Relaxed structures from a DFT study of these cases:
- Mg on Ga's site with added H near the interface of amorphous HfO2 on amorphous InGa3Zn2O8
- Mg on Ga's site near the interface of amorphous HfO2 on amorphous InGa3Zn2O8

They can include metastable forms and reference structures, such as a clean host or a free molecule. Learned potentials proposed many of the starting structures, and made any amorphous part.

A periodic cell (Ga29Hf40In10MgO160Zn20, charge +1), relaxed in HSE06:
260
Lattice="11 0 0 0 11 0 0 0 25.96" pbc="T T T"
O 6.269 8.411 0.001
Ga 0.857 4.854 0.169
O 0.63 1.343 0.397
Ga 1.792 9.372 0.565
O 4.503 5.752 0.724
O 4.293 10.992 0.664
O 10.27 5.858 0.931
O 0.457 8.122 0.859
O 3.428 8.467 0.902
Zn 4.767 1.893 0.995
In 9.749 2.439 1.102
O 7.719 9.966 1.289
Zn 7.295 0.847 1.699
O 1.816 5.521 1.65
O 7.173 5.853 1.704
Zn 7.067 7.971 1.769
In 9.781 9.796 1.834
O 1.041 10.38 1.963
Ga 1.399 1.293 2.145
O 6.22 2.622 2.143
Zn 5.699 4.579 2.083
Ga 4.49 9.78 2.094
O 3.148 2.029 2.186
Ga 0.502 6.779 2.258
O 0.585 3.026 2.396
In 3.457 6.767 2.433
O 8.992 7.779 2.358
O 9.342 0.856 2.472
O 8.913 3.738 2.548
Ga 8.887 5.628 2.532
Zn 2.598 3.847 2.686
O 5.205 8.08 2.85
O 5.773 0.053 2.981
O 1.722 7.853 3.131
O 4.206 4.915 3.357
O 10.59 5.8 3.54
O 3.343 10.172 3.485
Zn 7.557 2.885 3.61
Zn 4.05 1.02 3.701
Ga 1.515 9.654 3.729
Ga 0.133 4.068 3.879
O 10.265 9.635 3.987
O 1.157 0.754 4.088
O 8.19 6.042 4.304
In 10.07 0.783 4.502
In 9.01 7.96 4.503
Ga 6.731 10.659 4.474
O 1.871 4.263 4.559
Ga 5.414 7.881 4.699
O 7.061 8.893 4.7
O 8.011 0.97 4.943
O 3.455 6.897 4.886
O 10.221 2.965 5.035
O 6.613 3.567 5.094
Ga 3.429 5.053 5.139
O 3.688 1.967 5.279
Ga 7.218 5.194 5.561
O 1.577 9.284 5.579
O 5.898 6.445 5.697
O 5.856 0.256 5.982
In 1.894 1.28 5.998
Ga 2.728 8.016 6.123
Zn 5.07 2.923 6.155
O 4.541 8.698 6.323
O 9.656 7.912 6.478
O 10.776 0.321 6.563
Zn 10.97 9.314 6.66
Ga 7.429 1.145 6.753
Ga 10.419 3.404 6.799
O 4.064 4.545 6.809
Ga 4.706 10.39 7.082
O 1.028 2.649 7.297
O 10.521 5.145 7.306
O 7.939 5.18 7.282
O 2.995 0.011 7.365
Zn 5.611 7.225 7.379
O 9.071 2.327 7.593
O 6.315 2.353 7.585
Ga 9.133 6.585 7.645
O 1.999 7.446 7.714
O 8.261 10.765 7.76
Ga 9.875 0.632 8.188
Zn 0.865 5.927 8.318
O 7.342 7.587 8.286
O 5.726 10.331 8.598
In 7.705 3.637 8.726
Ga 4.181 4.687 8.723
Ga 7.402 9.397 8.743
O 0.362 9.798 8.659
O 4.496 6.68 8.855
Ga 2.155 10.331 8.856
Zn 1.765 2.634 8.989
O 3.739 2.91 9.134
Zn 5.404 1.67 9.182
O 10.144 6.927 9.249
Ga 2.82 7.394 9.434
O 5.984 4.677 9.524
O 2.357 5.458 9.569
O 3.396 9.183 9.589
O 1.899 0.755 9.938
O 9.835 0.962 10.032
Ga 10.716 8.642 9.981
O 7.1 2.124 10.138
In 6.244 6.655 10.148
O 8.903 9.261 10.053
O 6.393 8.814 10.443
O 8.824 4.186 10.517
O 1.332 7.797 10.619
Ga 4.836 9.93 10.569
O 4.757 0.736 10.698
O 1.17 3.085 10.763
Mg 9.599 5.926 10.865
Ga 8.27 1.073 11.027
Zn 0.435 0.41 11.098
In 3.224 1.978 11.21
Ga 1.865 4.784 11.326
Ga 7.863 9.13 11.542
Zn 7.299 3.602 11.629
O 7.905 6.648 11.623
O 3.512 3.99 11.706
O 0.107 5.23 11.766
O 4.978 6.623 11.805
O 0.025 9.556 11.837
In 10.314 3.165 12.037
O 7.646 10.77 12.233
O 4.678 9.469 12.346
Ga 1.151 8.008 12.498
O 8.345 2.132 12.56
Ga 4.685 5.02 12.557
O 7.726 7.657 12.659
O 10.987 1.286 12.782
O 2.808 0.887 12.914
O 2.171 6.326 12.88
O 6.205 4.13 13.021
Zn 5.598 7.964 13.048
O 10.618 7.316 13.372
Zn 10.399 10.454 13.444
O 1.329 3.615 13.45
Zn 3.515 10.195 13.597
O 9.747 4.178 13.848
Hf 0.376 5.409 13.888
O 2.141 8.633 14.023
Hf 7.407 0.896 14.144
Hf 1.569 1.817 14.155
O 4.313 5.248 14.405
Hf 3.208 6.934 14.715
Zn 9.321 7.49 14.747
O 8.925 10.705 14.685
O 5.727 2.051 14.774
O 5.024 7.926 14.867
O 0.549 10.802 15.038
Hf 5.759 4.044 15.091
O 6.145 10.622 15.259
O 8.465 2.139 15.389
O 1.734 5.683 15.413
O 3.025 2.371 15.533
O 3.321 10.557 15.499
O 7.364 5.062 15.635
O 10.163 5.902 15.651
O 0.388 2.17 15.8
Hf 9.173 4.076 15.84
O 8.048 8.064 15.974
Hf 9.941 0.832 16.122
Hf 4.597 0.966 16.148
Hf 1.611 9.473 16.153
Hf 6.182 8.865 16.407
O 2.776 7.733 16.584
O 0.007 8.097 16.648
O 5.426 3.961 17.075
O 10.989 4.106 17.088
Hf 0.721 6.188 17.118
Hf 1.835 2.971 17.172
O 5.539 7.169 17.511
O 10.119 10.371 17.501
O 5.96 1.195 17.624
O 8.465 4.248 17.744
Hf 9.146 8.498 17.746
Hf 6.856 5.563 17.845
O 9.541 1.818 17.894
O 3.511 1.87 17.911
O 7.48 9.644 17.904
O 4.939 9.702 17.872
O 2.138 10.142 17.878
O 2.202 4.814 18.027
Hf 3.725 8.053 18.441
O 1.059 1.779 18.586
O 8.268 6.839 18.617
Hf 5.282 2.813 18.834
Hf 10.081 3.631 18.93
O 10.775 5.75 18.926
O 1.685 7.489 18.953
Hf 6.421 10.93 19.225
Hf 10.098 0.411 19.263
Hf 2.685 0.498 19.338
O 6.124 4.712 19.477
O 10.162 8.426 19.521
O 3.87 6.427 19.664
O 6.925 2.065 19.813
Hf 1.8 5.604 19.935
O 4.641 0.918 19.99
O 3.278 9.397 20.067
O 8.377 10.783 20.093
O 0.799 10.767 20.183
O 0.748 3.893 20.339
O 8.88 4.522 20.287
O 9.895 2.063 20.462
O 4.197 3.433 20.454
Hf 9.48 6.498 20.452
Hf 0.99 8.757 20.501
O 6.147 9.744 20.919
O 2.376 1.595 21.141
Hf 4.744 5.317 21.214
Hf 7.583 3.276 21.283
O 0.427 6.792 21.259
O 8.06 7.68 21.297
Hf 0.575 2.278 21.548
O 2.672 5.603 21.752
Hf 8.112 9.623 21.796
Hf 4.381 9.05 21.871
O 10.276 9.457 21.92
Hf 4.212 2.01 22.027
O 6.638 4.917 22.01
O 5.293 7.186 22.01
O 2.294 8.439 22.13
O 6.223 2.159 22.511
O 9.149 5.743 22.488
O 4.24 10.964 22.529
O 8.697 2.821 22.91
O 4.237 3.975 22.914
Hf 7.239 6.692 22.951
O 0.485 3.464 23.136
Hf 1.638 6.775 23.083
O 0.433 0.933 23.24
O 7.175 8.726 23.457
O 8.675 10.751 23.469
Hf 10.663 10.146 23.729
Hf 9.671 4.361 23.845
O 3.171 1.71 24.024
O 0.357 8.213 23.975
O 4.265 8.925 24.009
Hf 7.099 2.225 24.413
O 3.098 6.364 24.409
O 0.306 5.795 24.498
O 5.786 5.981 24.466
Hf 3.93 10.86 24.567
O 6.084 0.324 24.695
Hf 1.274 2.172 24.683
O 8.449 6.665 24.74
Hf 4.138 4.494 24.797
O 8.025 3.972 25.007
O 1.929 10.313 24.974
Hf 7.501 9.951 25.128
O 5.42 3.019 25.411
Hf 10.19 7.364 25.385
Hf 4.626 7.466 25.358
O 10.667 3.498 25.525
O 2.325 3.824 25.471
O 9.6 9.421 25.474
Zn 7.219 5.513 25.798
O 8.215 1.335 25.889

A periodic cell (Ga29Hf40In10MgO160Zn20, net moment 1 μB), relaxed in HSE06:
260
Lattice="11 0 0 0 11 0 0 0 25.96" pbc="T T T"
O 6.264 8.403 0.008
Ga 0.856 4.853 0.168
O 0.637 1.35 0.4
Ga 1.795 9.371 0.565
O 4.503 5.754 0.728
O 4.286 10.995 0.663
O 0.466 8.114 0.849
O 10.271 5.854 0.931
O 3.43 8.467 0.906
Zn 4.766 1.896 0.998
In 9.753 2.445 1.109
O 7.715 9.971 1.288
O 1.82 5.521 1.649
Zn 7.297 0.857 1.691
O 7.176 5.857 1.705
Zn 7.066 7.975 1.778
In 9.78 9.804 1.831
O 1.042 10.381 1.957
Ga 1.404 1.298 2.148
O 6.221 2.627 2.143
Zn 5.703 4.583 2.089
Ga 4.491 9.784 2.094
O 3.152 2.036 2.19
Ga 0.505 6.779 2.253
O 0.589 3.034 2.4
In 3.461 6.771 2.446
O 8.998 7.785 2.353
O 9.348 0.859 2.47
Ga 8.885 5.625 2.541
O 8.905 3.737 2.552
Zn 2.61 3.854 2.696
O 5.21 8.086 2.857
O 5.772 0.06 2.97
O 1.721 7.854 3.13
O 4.217 4.922 3.365
O 10.59 5.803 3.538
O 3.341 10.177 3.481
Zn 7.554 2.883 3.623
Zn 4.05 1.021 3.713
Ga 1.509 9.657 3.729
Ga 0.15 4.078 3.889
O 10.278 9.645 3.975
O 1.164 0.76 4.083
O 8.188 6.049 4.308
In 10.08 0.795 4.505
In 9.026 7.965 4.498
Ga 6.742 10.668 4.458
O 1.886 4.29 4.559
Ga 5.431 7.888 4.709
O 7.078 8.903 4.68
O 8.016 0.99 4.925
O 3.47 6.909 4.885
O 10.244 2.973 5.041
O 6.606 3.586 5.094
Ga 3.449 5.065 5.157
O 3.681 1.981 5.28
Ga 7.227 5.203 5.581
O 1.589 9.288 5.576
O 5.908 6.456 5.715
O 5.854 0.276 5.948
In 1.895 1.27 6.01
Ga 2.75 8.031 6.129
Zn 5.07 2.925 6.173
O 4.563 8.71 6.325
O 9.692 7.918 6.453
O 10.793 0.336 6.556
Ga 7.432 1.147 6.746
Zn 10.989 9.327 6.677
Ga 10.447 3.422 6.808
O 4.077 4.551 6.827
Ga 4.725 10.406 7.074
O 1.05 2.653 7.308
O 7.945 5.199 7.303
O 10.54 5.164 7.296
O 3.007 0.006 7.359
Zn 5.639 7.242 7.408
O 9.093 2.349 7.583
O 6.329 2.36 7.58
Ga 9.128 6.626 7.644
O 2.046 7.448 7.717
O 8.287 10.787 7.736
Ga 9.89 0.659 8.191
Zn 0.879 5.952 8.324
O 7.372 7.656 8.251
O 0.4 9.806 8.646
O 5.758 10.436 8.57
In 7.72 3.615 8.737
Ga 4.218 4.676 8.76
Ga 7.414 9.451 8.79
O 4.541 6.665 8.887
Ga 2.191 10.322 8.87
Zn 1.806 2.632 8.996
O 3.786 2.884 9.139
Zn 5.456 1.565 9.182
O 10.185 6.953 9.206
Ga 2.854 7.393 9.449
O 6.021 4.66 9.568
O 2.377 5.462 9.581
O 3.453 9.182 9.578
O 1.948 0.747 9.951
O 9.892 1.006 10.03
Ga 10.708 8.668 9.97
O 8.929 9.38 10.039
O 7.161 2.026 10.105
In 6.315 6.665 10.179
O 6.391 8.876 10.441
O 8.838 4.127 10.535
O 1.348 7.827 10.605
Ga 4.837 9.916 10.662
O 4.804 0.726 10.774
O 1.203 3.08 10.766
Mg 9.593 5.902 10.794
Ga 8.302 0.933 11.024
Zn 0.473 0.417 11.107
In 3.268 1.989 11.217
O 8.085 6.978 11.283
Ga 1.874 4.783 11.351
Zn 7.264 3.479 11.595
Ga 7.94 8.888 11.565
O 3.547 4.011 11.693
O 0.095 5.227 11.736
O 0.042 9.569 11.838
O 5.07 6.652 11.851
In 10.29 3.152 11.982
O 7.74 10.637 12.23
O 4.574 9.4 12.392
O 8.316 2.05 12.546
Ga 4.724 5.042 12.542
Ga 1.133 8.012 12.491
O 10.973 1.294 12.783
O 2.801 0.902 12.92
O 2.164 6.333 12.86
O 6.228 4.114 13
Zn 5.65 8.008 13.142
O 7.641 8 13.221
O 1.343 3.647 13.422
O 10.606 7.326 13.372
Zn 10.364 10.44 13.437
Zn 3.456 10.196 13.627
O 9.739 4.155 13.818
Hf 0.332 5.434 13.857
Hf 7.416 0.834 14.108
Hf 1.551 1.857 14.128
O 2.101 8.62 14.056
O 4.318 5.241 14.392
Zn 9.061 7.399 14.583
O 5.727 2.021 14.739
Hf 3.185 6.92 14.71
O 8.917 10.673 14.721
O 4.957 7.928 14.938
O 0.529 10.791 15.04
Hf 5.754 4.016 15.059
O 6.122 10.598 15.265
O 8.462 2.12 15.363
O 1.698 5.668 15.39
O 3.021 2.381 15.521
O 3.3 10.556 15.528
O 7.35 5.049 15.607
O 10.11 5.916 15.612
O 0.385 2.17 15.787
Hf 9.159 4.068 15.811
Hf 9.934 0.826 16.115
Hf 4.594 0.964 16.124
O 7.997 7.979 16.059
Hf 1.576 9.454 16.153
Hf 6.165 8.852 16.426
O 2.728 7.695 16.598
O 0 8.09 16.694
O 5.425 3.942 17.052
O 10.965 4.105 17.067
Hf 0.69 6.184 17.084
Hf 1.826 2.968 17.157
O 5.509 7.16 17.538
O 10.114 10.366 17.503
O 5.942 1.186 17.619
O 8.453 4.247 17.723
Hf 9.138 8.484 17.733
Hf 6.847 5.571 17.822
O 9.526 1.813 17.891
O 3.498 1.866 17.903
O 4.937 9.688 17.914
O 7.481 9.66 17.909
O 2.138 10.104 17.891
O 2.18 4.809 18.017
Hf 3.696 8.054 18.437
O 1.048 1.77 18.573
O 8.253 6.829 18.64
Hf 5.272 2.812 18.815
Hf 10.063 3.629 18.911
O 10.762 5.747 18.916
O 1.668 7.494 18.98
Hf 6.404 10.919 19.218
Hf 10.077 0.405 19.258
Hf 2.67 0.488 19.324
O 6.101 4.72 19.451
O 10.141 8.421 19.534
O 3.845 6.42 19.662
O 6.91 2.069 19.806
Hf 1.781 5.604 19.921
O 4.625 0.916 19.99
O 3.263 9.397 20.083
O 8.36 10.788 20.107
O 0.78 10.769 20.181
O 0.731 3.887 20.332
O 8.865 4.514 20.276
O 4.189 3.429 20.444
Hf 9.464 6.495 20.44
O 9.878 2.062 20.457
Hf 0.971 8.754 20.503
O 6.136 9.739 20.925
O 2.364 1.59 21.137
Hf 4.73 5.314 21.194
Hf 7.578 3.269 21.276
O 0.409 6.786 21.265
O 8.05 7.677 21.307
Hf 0.563 2.274 21.534
O 2.656 5.593 21.745
Hf 8.098 9.62 21.797
Hf 4.369 9.046 21.868
O 10.261 9.458 21.925
Hf 4.205 2.003 22.01
O 6.625 4.911 21.994
O 5.28 7.179 22.007
O 2.28 8.435 22.138
O 6.216 2.152 22.509
O 9.13 5.728 22.485
O 4.234 10.961 22.529
O 8.688 2.811 22.911
O 4.229 3.969 22.906
Hf 7.227 6.684 22.946
O 0.476 3.457 23.129
Hf 1.629 6.768 23.073
O 0.422 0.928 23.24
O 7.158 8.72 23.46
O 8.662 10.746 23.477
Hf 10.651 10.144 23.73
Hf 9.665 4.356 23.84
O 3.164 1.708 24.021
O 0.344 8.21 23.973
O 4.259 8.924 24.014
Hf 7.096 2.224 24.408
O 3.093 6.361 24.406
O 0.298 5.791 24.495
O 5.779 5.975 24.465
Hf 3.925 10.861 24.565
O 6.083 0.322 24.7
Hf 1.268 2.17 24.676
O 8.442 6.669 24.738
Hf 4.134 4.49 24.786
O 8.015 3.977 24.999
O 1.927 10.311 24.973
Hf 7.491 9.941 25.127
O 5.415 3.017 25.407
Hf 10.185 7.36 25.385
Hf 4.618 7.461 25.359
O 10.662 3.498 25.524
O 2.32 3.824 25.463
O 9.594 9.419 25.481
Zn 7.215 5.517 25.799
O 8.218 1.349 25.89

A periodic cell (Ga29HHf40In10MgO160Zn20, charge -2), relaxed in r2SCAN:
261
Lattice="11 0 0 0 11 0 0 0 25.96" pbc="T T T"
O 6.246 8.405 0.022
Ga 0.852 4.834 0.187
O 0.627 1.328 0.386
Ga 1.79 9.357 0.557
O 4.5 5.734 0.75
O 4.244 10.989 0.661
O 10.262 5.828 0.935
O 0.453 8.107 0.853
O 3.417 8.451 0.914
Zn 4.772 1.878 1.002
In 9.74 2.447 1.102
O 7.698 9.97 1.302
Zn 7.294 0.864 1.693
O 1.816 5.525 1.659
O 7.158 5.856 1.706
Zn 7.058 7.977 1.785
In 9.786 9.809 1.805
O 1.055 10.38 1.945
Ga 1.398 1.3 2.138
O 6.227 2.619 2.14
Zn 5.705 4.564 2.1
Ga 4.479 9.772 2.089
O 3.152 2.029 2.176
Ga 0.492 6.779 2.262
O 8.995 7.774 2.327
O 0.586 3.053 2.359
O 9.344 0.86 2.456
Ga 8.863 5.624 2.544
In 3.453 6.761 2.479
O 8.887 3.737 2.551
Zn 2.619 3.841 2.692
O 5.751 0.061 2.924
O 5.215 8.081 2.85
O 1.695 7.865 3.138
O 4.223 4.887 3.37
O 10.564 5.809 3.543
O 3.34 10.168 3.492
Zn 7.562 2.861 3.645
Zn 4.049 1.011 3.724
Ga 1.492 9.671 3.734
Ga 0.132 4.079 3.87
O 10.281 9.659 3.946
O 1.155 0.773 4.062
O 8.145 6.062 4.297
Ga 6.729 10.675 4.415
In 10.062 0.782 4.517
O 1.866 4.293 4.529
In 9.036 7.968 4.478
Ga 5.434 7.897 4.712
O 7.081 8.915 4.651
O 3.456 6.895 4.835
O 7.978 1.03 4.867
O 10.222 2.941 4.989
O 6.587 3.603 5.081
O 3.643 2.059 5.219
Ga 3.436 5.048 5.156
Ga 7.202 5.217 5.595
O 1.569 9.294 5.57
O 5.872 6.462 5.73
O 5.773 0.328 5.841
In 1.863 1.348 6
Ga 2.734 8.021 6.089
Zn 5.04 2.938 6.162
O 4.541 8.726 6.283
O 9.739 7.948 6.396
O 10.812 0.376 6.589
Ga 7.365 1.169 6.705
Zn 10.989 9.36 6.711
Ga 10.395 3.454 6.754
O 4.033 4.538 6.819
O 10.53 5.222 7.04
Ga 4.656 10.443 6.996
O 2.946 0.043 7.304
O 1.035 2.766 7.274
O 7.897 5.257 7.327
Zn 5.69 7.293 7.433
O 6.286 2.386 7.55
O 9.05 2.412 7.543
Ga 9.094 6.695 7.587
O 2.044 7.383 7.65
O 8.283 10.829 7.615
O 7.429 7.842 8.095
Ga 9.825 0.737 8.198
Zn 0.902 5.829 8.165
O 5.725 10.573 8.442
In 7.662 3.625 8.748
O 0.393 9.688 8.666
Ga 4.148 4.631 8.766
O 4.54 6.651 8.841
Ga 7.279 9.577 8.774
Ga 2.153 10.339 8.838
Zn 1.722 2.636 8.989
O 10.273 6.83 9.05
O 3.736 2.814 9.086
Zn 5.408 1.518 9.165
Ga 2.871 7.367 9.375
O 3.447 9.189 9.433
O 2.358 5.397 9.492
O 5.928 4.603 9.56
O 1.895 0.774 9.896
Ga 10.888 8.402 9.923
O 9.94 1.124 10.009
O 7.121 1.978 10.072
In 6.234 6.608 10.214
O 8.447 9.979 10.175
O 6.154 8.813 10.383
O 8.78 4.153 10.521
O 1.508 7.754 10.626
O 4.715 0.656 10.749
Mg 9.544 5.957 10.725
O 1.179 3.105 10.764
Ga 4.668 9.849 10.75
O 8.06 7.085 10.927
Ga 8.192 0.728 10.951
Zn 0.44 0.419 11.105
In 3.243 2.004 11.177
H 10.003 8.46 11.169
Ga 1.843 4.803 11.369
Zn 7.249 3.331 11.586
O 3.568 4.06 11.593
Ga 7.723 8.866 11.568
O 0.058 5.296 11.713
In 10.217 3.141 11.902
O 5.072 6.638 11.94
O 0.736 9.836 12.204
O 7.253 10.721 12.322
O 8.413 1.943 12.448
O 4.247 9.243 12.413
Ga 1.263 8.078 12.543
Ga 4.739 5.004 12.558
O 0.055 1.381 12.815
O 2.181 6.39 12.905
O 2.924 1.06 13.009
O 6.252 4.049 12.984
Zn 5.617 8.084 13.199
O 1.451 3.809 13.346
O 7.53 8.255 13.294
O 10.654 7.441 13.439
Zn 10.581 10.471 13.536
Zn 3.302 10.26 13.643
O 9.77 4.168 13.796
Hf 0.298 5.523 13.849
Hf 7.402 0.733 14.068
Hf 1.573 2.041 14.076
O 2.129 8.566 14.273
O 4.342 5.166 14.415
Zn 8.962 7.639 14.404
O 5.735 1.981 14.727
O 9.02 10.674 14.654
Hf 3.218 6.864 14.775
Hf 5.814 3.97 15.048
O 4.968 7.887 15.019
O 0.615 10.841 15.203
O 8.492 2.134 15.342
O 6.168 10.573 15.335
O 1.709 5.601 15.403
O 3.028 2.401 15.563
O 7.385 5.031 15.615
O 10.157 5.908 15.641
O 3.365 10.527 15.581
O 0.355 2.277 15.722
Hf 9.212 4.062 15.793
Hf 9.961 0.86 16.095
Hf 4.614 0.964 16.123
O 8.036 7.934 16.085
Hf 1.614 9.416 16.185
Hf 6.207 8.818 16.433
O 2.739 7.581 16.695
O 0.046 8.084 16.752
O 5.46 3.909 17.055
O 10.995 4.092 17.134
Hf 0.721 6.166 17.078
Hf 1.835 2.957 17.169
O 10.099 10.361 17.497
O 5.962 1.166 17.636
O 5.54 7.134 17.581
O 8.479 4.234 17.735
Hf 9.174 8.456 17.729
Hf 6.875 5.555 17.814
O 3.517 1.85 17.933
O 9.54 1.809 17.898
O 7.519 9.632 17.939
O 4.991 9.658 17.982
O 2.231 10.008 17.958
O 2.225 4.779 18.053
O 1.061 1.692 18.546
Hf 3.724 8.048 18.466
O 8.278 6.808 18.666
Hf 5.292 2.798 18.814
Hf 10.058 3.62 18.92
O 10.789 5.751 18.946
O 1.695 7.492 19.064
Hf 10.093 0.379 19.243
Hf 6.423 10.884 19.214
Hf 2.701 0.454 19.329
O 6.132 4.704 19.466
O 10.155 8.423 19.563
O 3.874 6.402 19.686
O 6.936 2.063 19.807
Hf 1.799 5.586 19.931
O 4.649 0.904 20.02
O 3.294 9.39 20.148
O 8.377 10.782 20.128
O 0.791 10.76 20.207
O 0.756 3.854 20.334
O 8.884 4.516 20.314
O 4.199 3.418 20.45
Hf 9.479 6.499 20.449
O 9.876 2.045 20.461
Hf 0.988 8.746 20.537
O 6.149 9.724 20.947
O 2.378 1.566 21.146
Hf 4.748 5.296 21.198
Hf 7.594 3.255 21.27
O 0.405 6.769 21.309
O 8.055 7.671 21.327
Hf 0.57 2.243 21.523
O 2.668 5.574 21.765
Hf 8.106 9.62 21.808
Hf 4.391 9.03 21.89
Hf 4.217 1.984 22.003
O 6.641 4.893 22.017
O 5.292 7.159 22.032
O 10.265 9.446 21.956
O 2.286 8.425 22.187
O 6.227 2.127 22.511
O 9.135 5.735 22.531
O 4.251 10.948 22.545
O 8.703 2.782 22.913
O 4.24 3.948 22.921
Hf 7.229 6.678 22.964
O 0.491 3.444 23.118
Hf 1.627 6.747 23.085
O 0.423 0.915 23.241
O 7.138 8.723 23.473
O 8.658 10.751 23.493
Hf 9.681 4.324 23.827
Hf 10.658 10.133 23.753
O 3.166 1.697 24.03
O 0.334 8.191 23.992
O 4.252 8.907 24.041
Hf 7.101 2.208 24.404
O 3.089 6.337 24.427
O 0.293 5.772 24.509
O 5.776 5.954 24.481
Hf 3.913 10.846 24.57
O 6.068 0.315 24.717
Hf 1.271 2.155 24.67
Hf 4.135 4.469 24.798
O 8.401 6.708 24.781
O 8.024 3.968 25.001
O 1.899 10.291 24.953
Hf 7.482 9.938 25.137
O 5.426 3 25.414
Hf 10.171 7.34 25.395
Hf 4.612 7.438 25.379
O 10.664 3.481 25.514
O 2.32 3.806 25.481
O 9.589 9.42 25.499
Zn 7.208 5.493 25.809
O 8.219 1.323 25.881
